Relaxed surfaces of Co2CuGe2 (Pnma)

Miller indices refer to the conventional cell with roughly a = 6.7 Å, b = 5.0 Å, c = 7.7 Å. A slab's termination, or an adsorbate's site, needn't be the most stable one. Unless it was free, the lattice is the bulk crystal's, which may come from another functional.

A (210) slab (32 Co, 16 Cu and 32 Ge atoms), relaxed in r2SCAN with the first 32 atoms held:
80
Lattice="7.7654 0 0 0 11.9977 0 0 0 25.2243" pbc="T T F"
Ge 0.605 2.673 10.82
Ge 3.278 8.672 10.82
Ge 4.983 2.503 11.08
Ge 6.665 8.502 11.08
Co 2.971 0.927 11.189
Co 0.912 6.925 11.189
Co 6.854 0.874 11.285
Co 4.794 6.873 11.285
Ge 2.782 5.296 11.395
Ge 1.1 11.295 11.395
Ge 7.16 5.126 11.655
Ge 4.488 11.125 11.655
Cu 4.954 4.62 12.428
Cu 6.695 10.619 12.428
Co 2.971 3.033 12.569
Co 0.912 9.032 12.569
Co 6.854 2.966 12.655
Co 4.794 8.965 12.655
Cu 1.071 1.379 12.796
Cu 2.812 7.378 12.796
Ge 3.278 0.873 13.569
Ge 0.605 6.872 13.569
Ge 6.665 0.702 13.83
Ge 4.983 6.701 13.83
Co 2.971 5.125 13.939
Co 0.912 11.124 13.939
Co 6.854 5.072 14.035
Co 4.794 11.071 14.035
Ge 1.1 3.496 14.144
Ge 2.782 9.495 14.144
Ge 4.488 3.326 14.404
Ge 7.16 9.324 14.404
Cu 1 5.261 7.544
Cu 2.883 11.26 7.544
Ge 3.15 4.379 7.944
Ge 0.733 10.378 7.944
Ge 2.956 1.544 8.156
Ge 0.927 7.543 8.156
Ge 6.766 4.232 8.404
Ge 4.882 10.231 8.404
Co 0.957 2.892 8.465
Co 2.925 8.891 8.465
Ge 6.835 1.356 8.713
Co 4.917 2.839 8.657
Ge 4.813 7.355 8.713
Co 6.731 8.838 8.657
Co 1.136 0.478 9.253
Co 2.747 6.477 9.253
Cu 4.792 0.461 9.507
Cu 6.856 6.46 9.507
Co 4.811 4.927 9.803
Co 6.837 10.926 9.803
Co 0.952 4.828 9.939
Co 2.931 10.827 9.939
Cu 2.856 3.18 10.089
Cu 1.027 9.179 10.089
Cu 6.739 2.818 15.135
Cu 4.909 8.817 15.135
Co 4.834 1.171 15.285
Co 6.814 7.17 15.285
Co 0.928 1.072 15.421
Co 2.954 7.071 15.421
Cu 0.91 5.538 15.717
Cu 2.973 11.537 15.717
Co 5.018 5.521 15.971
Co 6.63 11.52 15.971
Ge 2.953 4.643 16.511
Ge 0.93 10.642 16.511
Co 1.034 3.16 16.567
Co 2.849 9.159 16.567
Ge 2.884 1.767 16.82
Co 4.84 3.108 16.759
Ge 0.999 7.765 16.82
Co 6.808 9.107 16.759
Ge 6.839 4.456 17.067
Ge 4.81 10.454 17.067
Ge 7.034 1.62 17.28
Ge 4.614 7.619 17.28
Cu 4.883 0.738 17.681
Cu 6.765 6.737 17.681

A (101) slab (24 Co, 12 Cu and 24 Ge atoms), relaxed in r2SCAN:
60
Lattice="5.0185 0 0 0 10.1737 0 0 0 28.7366" pbc="T T F"
Cu 1.255 4.791 7.06
Ge 3.764 4.693 7.167
Co 2.528 2.662 7.584
Co 5 2.662 7.584
Cu 3.764 0.437 7.831
Ge 1.255 0.707 8.005
Ge 3.764 8.253 8.591
Co 2.561 6.185 8.651
Co 4.966 6.185 8.651
Ge 1.255 3.772 9.26
Ge 3.764 2.252 9.545
Ge 1.255 7.869 9.662
Co 2.517 9.891 9.926
Co 5.011 9.891 9.926
Ge 3.764 5.546 10.701
Cu 1.255 5.652 10.748
Co 0.014 3.382 11.279
Co 2.496 3.382 11.279
Ge 1.255 1.233 11.598
Cu 3.764 1.184 11.633
Cu 1.255 8.902 11.913
Ge 3.764 8.895 11.991
Co 2.525 6.803 12.55
Co 5.003 6.803 12.55
Cu 3.764 4.631 13.02
Ge 1.255 4.683 13.079
Co 0.011 0.292 13.621
Co 2.498 0.292 13.621
Ge 3.764 2.359 13.752
Ge 1.255 7.979 14.162
Ge 3.764 6.441 14.574
Ge 1.255 1.887 14.983
Co 2.52 3.954 15.115
Co 5.007 3.954 15.115
Ge 3.764 9.737 15.657
Cu 1.255 9.789 15.716
Co 0.016 7.617 16.185
Co 2.494 7.617 16.185
Ge 1.255 5.525 16.745
Cu 3.764 5.518 16.823
Ge 3.764 3.013 17.138
Cu 1.255 3.062 17.102
Co 2.523 0.864 17.457
Co 5.005 0.864 17.457
Cu 3.764 8.767 17.987
Ge 1.255 8.874 18.035
Co 0.008 4.528 18.809
Co 2.501 4.528 18.809
Ge 3.764 6.551 19.074
Ge 1.255 1.994 19.191
Ge 3.764 0.473 19.476
Ge 1.255 6.167 20.144
Co 0.052 8.234 20.085
Co 2.457 8.234 20.085
Ge 3.764 3.539 20.731
Cu 1.255 3.809 20.904
Co 0.019 1.584 21.152
Co 2.49 1.584 21.152
Ge 1.255 9.726 21.569
Cu 3.764 9.629 21.676

A (102) slab (32 Co, 16 Cu and 32 Ge atoms), relaxed in r2SCAN:
80
Lattice="5.0185 0 0 0 15.2681 0 0 0 26.7982" pbc="T T F"
Cu 1.255 4.831 7.036
Ge 3.764 4.755 7.11
Ge 3.764 1.028 7.159
Cu 1.255 8.445 7.164
Ge 3.764 8.429 7.337
Ge 3.764 12.359 7.527
Co 0.005 2.949 8.248
Co 2.505 2.949 8.248
Co 2.573 10.35 8.255
Co 4.955 10.35 8.255
Co 0.003 6.568 8.363
Co 2.507 6.568 8.363
Co 2.585 14.319 8.355
Co 4.943 14.319 8.355
Ge 1.255 12.354 8.506
Ge 1.255 1.006 9.031
Cu 3.764 1.048 9.529
Ge 1.255 8.34 9.531
Ge 1.255 4.749 9.61
Cu 3.764 4.709 9.627
Ge 3.764 7.009 10.388
Ge 3.764 10.508 10.416
Cu 1.255 10.713 10.387
Cu 1.255 13.995 10.467
Ge 3.764 14.071 10.589
Ge 3.764 2.807 11.093
Co 0.017 0.764 11.637
Co 2.492 0.764 11.637
Co 0.06 8.669 11.597
Co 2.449 8.669 11.597
Co 2.524 4.767 11.827
Co 5.004 4.767 11.827
Co 2.557 12.294 11.839
Co 4.971 12.294 11.839
Ge 1.255 2.769 12.256
Ge 1.255 6.743 12.734
Cu 3.764 6.835 12.781
Cu 3.764 10.317 12.945
Ge 1.255 10.479 12.95
Ge 1.255 14.034 12.876
Ge 3.764 0.84 13.842
Cu 1.255 1.002 13.85
Ge 3.764 12.554 13.918
Cu 1.255 4.487 14.014
Ge 3.764 4.58 14.062
Ge 3.764 8.553 14.542
Co 0.015 6.555 14.968
Co 2.495 6.555 14.968
Co 0.048 14.294 14.955
Co 2.462 14.294 14.955
Co 2.569 2.652 15.196
Co 4.958 2.652 15.196
Co 2.525 10.559 15.156
Co 5.003 10.559 15.156
Ge 1.255 8.515 15.705
Ge 1.255 12.521 16.208
Cu 3.764 12.589 16.329
Cu 3.764 0.608 16.406
Ge 1.255 0.812 16.378
Ge 1.255 4.31 16.408
Cu 1.255 6.61 17.167
Ge 3.764 6.571 17.184
Ge 3.764 2.981 17.263
Cu 1.255 10.276 17.266
Ge 3.764 10.318 17.787
Ge 3.764 14.238 18.285
Co 2.513 4.753 18.431
Co 5.015 4.753 18.431
Co 0.076 12.274 18.442
Co 2.433 12.274 18.442
Co 0.064 0.973 18.538
Co 2.446 0.973 18.538
Co 2.513 8.369 18.545
Co 5.015 8.369 18.545
Ge 1.255 14.233 19.269
Ge 1.255 2.893 19.456
Cu 3.764 2.876 19.63
Ge 1.255 10.295 19.637
Ge 1.255 6.563 19.683
Cu 3.764 6.489 19.76

A (011) slab (24 Co, 12 Cu and 24 Ge atoms), relaxed in r2SCAN with the first 20 atoms held:
60
Lattice="6.5729 0 0 0 9.2459 0 0 0 25.8939" pbc="T T F"
Ge 5.939 1.605 11.32
Co 4.875 3.855 11.285
Ge 3.92 6.228 11.32
Co 4.984 8.478 11.285
Ge 2.653 3.018 12.233
Ge 0.634 7.641 12.233
Co 1.589 0.768 12.267
Co 1.698 5.391 12.267
Ge 6.25 4.45 13.158
Ge 3.609 9.073 13.158
Cu 5.971 0.218 13.411
Co 4.875 2.498 13.385
Cu 3.888 4.841 13.411
Co 4.984 7.121 13.385
Cu 2.685 1.681 14.356
Co 1.698 4.024 14.382
Cu 0.602 6.304 14.356
Co 1.589 8.647 14.382
Ge 0.323 2.072 14.609
Ge 2.964 6.695 14.609
Ge 5.645 4.164 7.11
Ge 4.213 8.787 7.11
Co 5.356 1.708 7.262
Co 4.503 6.331 7.262
Ge 0.904 0.794 7.795
Ge 2.382 5.417 7.795
Co 1.248 3.267 7.955
Co 2.037 7.89 7.955
Ge 3.428 2.46 8.44
Ge 6.43 7.084 8.442
Co 5.04 0.597 9.249
Co 4.82 5.221 9.249
Cu 5.798 2.93 9.283
Cu 4.06 7.553 9.284
Cu 2.688 4.213 10.028
Cu 0.599 8.836 10.028
Co 1.478 2.025 10.11
Co 1.808 6.647 10.11
Ge 2.933 0.145 10.328
Ge 0.354 4.766 10.328
Co 4.84 1.122 15.538
Ge 3.897 3.493 15.503
Co 5.019 5.745 15.538
Ge 5.962 8.116 15.503
Ge 2.553 0.339 16.408
Ge 0.735 4.962 16.408
Co 1.744 2.739 16.549
Co 1.542 7.362 16.548
Ge 6.098 1.926 17.373
Ge 3.762 6.552 17.373
Co 4.407 4.224 17.668
Co 5.451 8.846 17.667
Cu 3.822 1.725 17.955
Cu 6.038 6.346 17.957
Co 1.435 1.201 18.467
Cu 0.173 3.914 18.51
Co 1.853 5.823 18.467
Cu 3.113 8.538 18.511
Ge 2.499 3.498 18.917
Ge 0.787 8.122 18.916

A (111) slab (24 Co, 12 Cu and 24 Ge atoms), relaxed in r2SCAN:
60
Lattice="8.2698 0 0 3.0455 8.7299 0 0 0 24.8686" pbc="T T F"
Ge 3.735 7.862 7.302
Ge 5.783 5.78 7.643
Co 1.608 1.239 7.743
Cu 4.09 1.102 7.805
Co 3.532 5.619 7.915
Ge 3.087 3.281 7.965
Ge 7.995 2.591 8.184
Co 5.567 3.316 8.389
Cu 9.83 7.239 8.532
Co 7.332 7.441 8.528
Cu 7.578 4.85 8.847
Ge 6.048 0.817 9.061
Co 0.157 0.421 9.415
Co 1.721 4.849 9.39
Ge 2.733 0.175 9.668
Cu 1.636 2.426 9.884
Ge 3.339 6.489 10.046
Co 4.214 2.213 10.149
Co 5.767 6.408 10.069
Ge 8.427 6.47 10.533
Ge 5.879 4.004 10.686
Co 8.401 4.023 11.116
Co 10.049 8.268 11.07
Ge 2.575 3.963 11.46
Cu 4.381 8.045 11.515
Ge 8.488 1.588 11.687
Ge 5.087 0.787 11.798
Co 2.737 1.343 12.003
Co 4.336 5.528 12.016
Cu 6.794 5.721 12.282
Cu 4.519 3.011 12.585
Co 6.977 3.203 12.851
Co 8.576 7.389 12.865
Ge 6.226 7.944 13.069
Ge 2.825 7.143 13.18
Cu 6.932 0.686 13.352
Ge 8.738 4.768 13.407
Co 1.264 0.463 13.797
Co 2.912 4.708 13.751
Ge 5.434 4.728 14.181
Ge 2.886 2.261 14.334
Co 7.099 6.518 14.718
Ge 7.974 2.242 14.821
Co 5.546 2.324 14.799
Cu 9.677 6.305 14.983
Ge 8.58 8.557 15.199
Co 9.592 3.883 15.477
Co 11.156 8.31 15.452
Ge 5.265 7.915 15.806
Cu 3.735 3.881 16.02
Co 3.981 1.29 16.339
Cu 1.483 1.493 16.335
Co 5.745 5.416 16.478
Ge 3.318 6.141 16.683
Ge 8.226 5.451 16.902
Co 7.781 3.112 16.951
Co 9.705 7.493 17.124
Cu 7.223 7.63 17.062
Ge 5.53 2.952 17.224
Ge 7.578 0.87 17.565

A (211) slab (40 Co, 20 Cu and 40 Ge atoms), relaxed in r2SCAN with the first 38 atoms held:
100
Lattice="9.2459 0 0 3.798 10.6895 0 0 0 26.6606" pbc="T T F"
Ge 6.695 4.453 10.93
Co 7.29 6.776 10.998
Co 2.667 6.709 11.084
Ge 1.605 0.03 11.254
Ge 8.594 9.401 11.439
Cu 3.58 9.03 11.504
Co 2.498 2.313 11.685
Co 7.121 2.246 11.771
Ge 9.54 6.094 11.815
Ge 3.504 4.595 12.253
Co 5.923 8.444 12.298
Co 10.546 8.377 12.384
Ge 4.45 1.288 12.63
Cu 9.464 1.659 12.565
Ge 11.439 10.66 12.815
Co 10.377 3.98 12.985
Co 5.754 3.913 13.071
Ge 6.349 6.236 13.139
Cu 8.203 7.749 13.146
Cu 11.363 6.264 13.514
Ge 3.971 7.777 13.522
Co 4.566 10.1 13.589
Co 9.189 10.033 13.675
Ge 8.127 3.354 13.846
Ge 2.072 2.036 14.031
Cu 6.304 1.665 14.095
Co 9.02 5.637 14.277
Co 4.397 5.57 14.363
Ge 6.816 9.418 14.407
Ge 10.026 7.919 14.845
Co 8.647 1.078 14.89
Co 4.024 1.011 14.976
Ge 1.726 4.612 15.222
Cu 6.74 4.983 15.157
Ge 4.917 3.294 15.407
Co 7.653 7.304 15.577
Co 3.03 7.237 15.663
Ge 3.625 9.56 15.73
Ge 4.606 5.696 7.431
Ge 3.279 8.383 7.399
Co 6.8 1.903 7.469
Cu 9.154 5.851 7.568
Ge 7.758 3.984 7.75
Cu 4.422 1.285 7.925
Ge 7.947 7.844 7.943
Co 5.531 8.064 7.909
Ge 6.526 10.305 7.932
Ge 9.081 1.301 7.971
Co 10.351 7.948 8.017
Cu 11.22 10.299 8.19
Co 10.071 3.625 8.373
Ge 2.13 5.812 8.398
Co 5.486 3.601 8.497
Ge 3.179 3.133 8.818
Cu 6.585 5.918 8.798
Co 8.954 9.759 9.03
Co 4.384 9.747 9.139
Co 1.703 1.412 9.287
Ge 6.183 1.263 9.682
Co 8.653 5.028 9.894
Co 4.128 5.173 9.856
Cu 6.755 8.956 9.974
Ge 10.966 8.75 10.058
Ge 4.92 7.376 10.214
Co 3.847 0.62 10.392
Co 8.451 0.618 10.439
Ge 9.256 2.863 10.521
Cu 1.769 4.489 10.527
Cu 4.794 2.949 10.875
Cu 1.728 0.374 15.786
Ge 6.511 0.461 16.14
Cu 8.551 9.524 16.134
Co 7.317 2.707 16.222
Co 2.675 2.704 16.269
Ge 5.399 6.638 16.445
Ge 8.599 5.265 16.603
Cu 3.566 5.057 16.685
Co 6.192 8.841 16.805
Co 10.912 8.985 16.766
Ge 9.584 2.061 16.979
Co 4.82 1.912 17.374
Co 5.936 4.267 17.521
Co 10.612 4.254 17.63
Ge 3.343 0.192 17.842
Cu 3.736 8.097 17.863
Co 4.834 10.414 18.163
Ge 8.191 8.203 18.265
Co 9.495 10.39 18.289
Cu 8.347 3.716 18.471
Co 9.216 6.066 18.643
Cu 2.1 2.04 18.736
Ge 6.688 2.023 18.689
Ge 3.794 3.709 18.728
Ge 2.374 6.171 18.714
Co 4.789 5.951 18.75
Ge 11.808 10.031 18.91
Cu 10.413 8.164 19.093
Co 8.969 1.421 19.192
Ge 5.716 8.318 19.229
Ge 7.042 5.633 19.259

A (013) slab (40 Co, 20 Cu and 40 Ge atoms), relaxed in r2SCAN:
100
Lattice="6.5729 0 0 0 16.9403 0 0 0 24.9662" pbc="T T F"
Ge 3.645 2.228 7.399
Co 4.768 6.296 7.378
Ge 6.215 10.696 7.399
Co 5.091 14.767 7.381
Cu 0.427 5.162 7.478
Cu 2.859 13.632 7.48
Ge 2.816 5.16 7.789
Ge 3.627 8.351 7.765
Ge 0.471 13.631 7.791
Ge 6.233 16.822 7.765
Co 1.744 1.003 7.915
Co 1.543 9.472 7.915
Cu 6.006 8.26 8.095
Cu 3.854 16.731 8.096
Co 4.84 4.02 8.182
Co 5.02 12.489 8.18
Ge 0.404 2.897 8.319
Ge 2.882 11.366 8.319
Co 1.624 7.049 8.719
Co 1.663 15.519 8.719
Co 4.979 1.765 9.416
Co 4.881 10.235 9.416
Ge 5.912 6.119 9.468
Ge 3.947 14.59 9.47
Co 1.526 4.923 9.838
Co 1.761 13.393 9.839
Cu 0.521 0.55 9.925
Cu 2.766 9.02 9.925
Ge 2.92 0.795 10.149
Ge 3.565 3.578 10.113
Ge 0.367 9.265 10.149
Ge 6.295 12.047 10.113
Cu 5.934 3.836 10.484
Co 4.927 8.04 10.546
Cu 3.926 12.306 10.483
Co 4.933 16.511 10.546
Co 1.516 2.636 10.946
Ge 2.722 6.797 10.914
Co 1.771 11.106 10.946
Ge 0.564 15.267 10.914
Ge 5.877 1.638 11.746
Co 4.866 5.821 11.738
Ge 3.983 10.107 11.745
Co 4.993 14.29 11.738
Cu 2.681 4.587 12.089
Cu 0.606 13.057 12.088
Co 1.582 0.433 12.17
Co 1.705 8.904 12.17
Ge 0.321 4.821 12.484
Ge 6.252 7.659 12.484
Ge 2.966 13.291 12.482
Ge 3.607 16.129 12.482
Co 4.869 3.577 12.796
Co 4.991 12.046 12.796
Cu 3.892 7.893 12.878
Cu 5.967 16.363 12.878
Ge 2.591 2.372 13.22
Co 1.707 6.66 13.228
Ge 0.697 10.843 13.221
Co 1.58 15.13 13.228
Co 4.803 1.374 14.02
Co 5.057 9.844 14.021
Ge 3.851 5.683 14.052
Ge 6.008 14.153 14.052
Co 1.647 4.439 14.42
Co 1.641 12.911 14.42
Cu 2.648 0.174 14.482
Cu 0.64 8.645 14.483
Ge 6.206 3.215 14.817
Ge 3.654 11.685 14.817
Ge 0.279 0.432 14.853
Ge 3.009 8.903 14.854
Cu 3.808 3.46 15.041
Cu 6.052 11.931 15.041
Co 5.047 7.557 15.127
Co 4.813 16.028 15.128
Ge 0.661 6.36 15.496
Ge 2.625 14.831 15.499
Co 1.693 2.245 15.551
Co 1.595 10.715 15.551
Co 4.949 5.431 16.247
Co 4.91 13.902 16.247
Ge 3.691 1.113 16.648
Ge 6.169 9.584 16.647
Co 1.733 8.461 16.786
Co 1.553 16.93 16.784
Cu 0.567 4.219 16.871
Cu 2.72 12.69 16.871
Co 5.031 3.007 17.051
Co 4.829 11.478 17.051
Ge 2.947 4.128 17.201
Ge 3.757 7.319 17.175
Ge 0.34 12.599 17.201
Ge 6.103 15.791 17.177
Cu 6.146 7.318 17.486
Cu 3.714 15.788 17.488
Ge 0.358 1.782 17.567
Co 1.805 6.183 17.585
Ge 2.929 10.254 17.567
Co 1.482 14.654 17.588

A (113) slab (40 Co, 20 Cu and 40 Ge atoms, net moment 0.1 μB), relaxed in r2SCAN with the first 36 atoms held:
100
Lattice="8.2698 0 0 0.8668 14.2652 0 0 0 24.8972" pbc="T T F"
Ge 2.541 4.129 10.54
Cu 7.03 0.053 10.555
Co 5.92 6.767 10.636
Co 2.132 13.956 10.6
Cu 4.418 2.673 10.93
Ge 8.445 6.572 10.988
Co 6.923 2.484 11.242
Ge 5.833 9.161 11.313
Co 3.308 9.561 11.278
Ge 0.938 9.918 11.413
Ge 2.974 11.921 11.555
Co 4.392 5.089 11.726
Co 8.874 12.277 11.69
Ge 6.349 12.677 11.655
Ge 2.87 1.001 11.98
Cu 6.897 4.9 12.038
Co 5.395 0.806 12.332
Ge 0.505 3.444 12.428
Cu 4.285 7.52 12.413
Co 1.78 7.883 12.368
Ge 7.765 0.783 12.712
Cu 4.851 10.972 12.726
Co 2.875 3.421 12.808
Co 7.356 10.61 12.772
Cu 2.239 13.593 13.101
Ge 5.4 3.226 13.159
Co 8.532 6.215 13.45
Co 4.744 13.404 13.414
Ge 2.788 5.815 13.485
Ge 6.163 6.572 13.584
Ge 8.198 8.575 13.727
Ge 3.303 9.331 13.826
Co 1.347 1.743 13.897
Co 5.828 8.931 13.861
Cu 3.852 1.554 14.21
Ge 8.961 11.92 14.152
Ge 6.012 2.275 7.155
Ge 8.096 4.212 7.347
Co 5.72 4.568 7.512
Ge 3.358 5.102 7.547
Ge 0.805 7.656 7.661
Cu 4.567 11.427 7.768
Ge 6.616 10.366 7.953
Co 6.921 0.403 8.111
Co 3.201 7.367 8.072
Cu 1.905 14.108 8.115
Cu 1.78 3.319 8.219
Ge 5.464 7.322 8.259
Co 0.625 9.959 8.443
Ge 8.51 12.379 8.392
Co 4.199 3.12 8.534
Cu 7.437 6.072 8.599
Ge 3.211 9.629 8.557
Ge 3.988 13.387 8.971
Co 1.599 5.773 9.124
Co 6.27 12.861 9.192
Ge 5.013 0.972 9.318
Ge 0.189 1.79 9.321
Co 2.336 11.648 9.285
Co 7.306 8.397 9.464
Co 2.634 1.407 9.588
Ge 5.915 4.36 9.84
Cu 1.625 8.22 9.909
Co 8.373 4.112 10.106
Cu 7.339 10.848 10.249
Co 4.815 11.199 10.183
Ge 3.494 6.767 10.287
Co 7.017 4.461 14.501
Co 3.203 11.682 14.538
Cu 1.301 4.187 14.588
Ge 5.759 0.187 14.68
Ge 5.806 11.619 14.703
Co 4.3 7.273 14.948
Cu 1.772 7.65 14.935
Co 8.115 0.086 14.995
Cu 7.602 10.238 15.283
Ge 2.182 0.051 15.43
Co 5.658 2.782 15.546
Co 1.833 10.1 15.731
Ge 8.118 2.488 15.758
Co 6.794 6.798 15.839
Co 2.853 5.604 15.971
Ge 3.271 3.108 16.075
Ge 5.144 5.076 16.101
Co 7.532 12.719 16.053
Co 4.702 12.938 16.244
Ge 5.921 8.823 16.512
Cu 1.76 12.551 16.523
Co 4.314 0.982 16.575
Ge 0.575 6.192 16.814
Cu 6.749 0.891 16.91
Co 8.467 8.57 16.855
Ge 3.672 10.926 16.906
Co 1.351 3.957 17.02
Cu 7.213 4.372 17.025
Ge 2.495 8.1 17.24
Co 6.005 11.081 17.151
Cu 4.566 7.034 17.351
Ge 8.465 10.936 17.511
Ge 6.232 13.48 17.974

A (121) slab (40 Co, 20 Cu and 40 Ge atoms), relaxed in r2SCAN:
100
Lattice="10.1737 0 0 -1.6806 11.219 0 0 0 25.2316" pbc="T T F"
Ge 8.183 1.961 7.297
Ge 6.793 6.758 7.375
Co 7.627 4.228 7.451
Co 1.484 9.923 7.527
Ge 4.569 0.654 7.595
Cu 9.113 6.262 7.627
Co 8.264 8.595 7.934
Cu 7.183 11.003 7.939
Co 4.09 2.972 8.001
Cu 5.365 5.05 8.103
Ge 2.958 5.135 8.063
Ge -0.623 10.706 8.066
Co 0.101 1.753 8.547
Ge -0.38 4.099 8.538
Co 4.589 7.316 8.51
Cu 3.863 9.809 8.484
Ge 6.1 9.111 8.811
Co 6.766 0.728 8.933
Co 0.998 6.094 8.992
Ge 2.158 8.156 8.953
Ge 6.319 3.041 9.09
Ge 2.285 2.312 9.227
Co 7.569 5.185 9.568
Co 1.717 10.568 9.644
Ge 9.034 7.328 9.793
Cu 4.504 1.551 9.962
Co 8.162 9.733 10.038
Co 4.027 4.042 10.166
Ge 8.831 0.794 10.303
Cu 3.086 6.403 10.319
Cu 1.253 0.464 10.402
Ge 5.52 6.065 10.463
Co 4.566 8.432 10.638
Co 0.296 2.763 10.716
Cu -0.414 5.185 10.833
Ge 3.831 10.736 10.918
Ge 1.868 4.522 11.11
Co 6.731 1.759 11.189
Co 0.929 7.352 11.182
Ge 0.44 9.719 11.391
Ge 7.948 3.776 11.51
Ge 6.574 9.072 11.68
Co 7.632 6.146 11.787
Co 3.357 0.527 11.908
Ge 4.626 2.734 12.138
Cu 8.815 8.308 12.069
Co 3.925 5.108 12.324
Co 8.186 10.749 12.285
Cu 8.925 1.844 12.543
Ge 3.022 7.53 12.519
Ge 1.225 1.446 12.712
Cu 5.496 7.132 12.687
Co 0.322 3.868 12.907
Co 4.554 9.446 12.946
Ge -0.379 6.242 13.093
Cu 5.606 0.668 13.161
Co 0.89 8.449 13.323
Co 6.789 2.831 13.443
Ge 6.166 11.123 13.551
Ge 6.473 5.201 13.721
Ge 2.127 10.476 13.84
Co 3.318 1.624 14.049
Co 7.69 7.217 14.041
Ge 2.379 4.454 14.121
Ge -1.265 9.459 14.314
Cu 4.661 3.791 14.398
Co 3.951 6.213 14.514
Co 9.855 0.544 14.593
Ge 8.901 2.911 14.768
Cu 2.995 8.512 14.829
Cu 1.161 2.573 14.912
Ge 5.59 8.182 14.928
Co 0.22 4.934 15.066
Co 4.578 10.463 15.193
Cu -0.257 7.425 15.269
Ge 5.387 1.649 15.437
Co 0.85 9.627 15.587
Co 6.852 3.791 15.663
Ge 1.962 6.664 16.003
Ge 8.101 5.936 16.141
Co 3.248 2.883 16.238
Ge 2.09 0.821 16.278
Co 7.655 8.25 16.298
Ge 6.641 11.083 16.42
Co 9.831 1.661 16.721
Ge 4.627 4.877 16.692
Co 4.147 7.223 16.684
Cu -1.295 10.387 16.747
Cu 9.055 3.927 17.128
Ge 1.289 3.841 17.167
Co 0.157 6.004 17.23
Ge 3.189 9.489 17.165
Co 6.157 0.381 17.296
Cu 5.557 9.192 17.292
Cu 5.307 2.714 17.603
Ge -0.322 8.322 17.636
Co 1.082 10.272 17.704
Co 6.793 4.749 17.78
Ge 7.627 2.219 17.855
Ge 6.238 7.016 17.934

A (011) slab (24 Co, 12 Cu and 24 Ge atoms), relaxed in r2SCAN:
60
Lattice="6.5729 0 0 0 9.2459 0 0 0 25.8718" pbc="T T F"
Ge 0.783 1.141 7.061
Ge 2.505 5.763 7.061
Co 1.668 3.44 7.248
Co 1.62 8.063 7.249
Ge 3.714 2.533 7.969
Ge 6.147 7.155 7.968
Cu 6.007 2.85 8.107
Cu 3.855 7.473 8.107
Co 5.06 0.538 8.262
Co 4.799 5.16 8.261
Ge 2.963 0.117 9.28
Co 1.601 2.131 9.321
Cu 2.693 4.409 9.257
Ge 0.323 4.741 9.28
Co 1.686 6.755 9.321
Cu 0.593 9.032 9.256
Co 4.899 3.812 10.305
Co 4.959 8.436 10.305
Ge 5.908 1.612 10.381
Ge 3.952 6.235 10.381
Co 1.607 0.782 11.316
Ge 2.695 3.007 11.309
Co 1.68 5.406 11.317
Ge 0.59 7.63 11.309
Ge 6.243 4.437 12.187
Ge 3.616 9.059 12.188
Cu 5.967 0.241 12.436
Cu 3.892 4.864 12.436
Co 4.864 2.505 12.482
Co 4.994 7.128 12.482
Cu 2.681 1.658 13.436
Co 1.708 4.017 13.389
Cu 0.605 6.281 13.436
Co 1.578 8.64 13.39
Ge 0.33 2.086 13.684
Ge 2.956 6.708 13.685
Co 4.893 1.117 14.556
Ge 3.877 3.515 14.563
Co 4.966 5.739 14.555
Ge 5.981 8.138 14.563
Ge 2.622 0.287 15.491
Ge 0.666 4.909 15.491
Co 1.673 2.709 15.567
Co 1.613 7.333 15.567
Ge 6.249 1.782 16.592
Cu 3.879 2.113 16.616
Co 4.973 4.39 16.551
Ge 3.61 6.404 16.592
Cu 5.979 6.736 16.615
Co 4.888 9.014 16.55
Co 1.774 1.361 17.61
Co 1.512 5.985 17.611
Cu 0.568 3.671 17.765
Cu 2.72 8.294 17.765
Ge 2.861 3.99 17.904
Ge 0.427 8.611 17.903
Co 4.906 3.081 18.623
Co 4.955 7.705 18.623
Ge 4.069 0.758 18.81
Ge 5.791 5.381 18.811
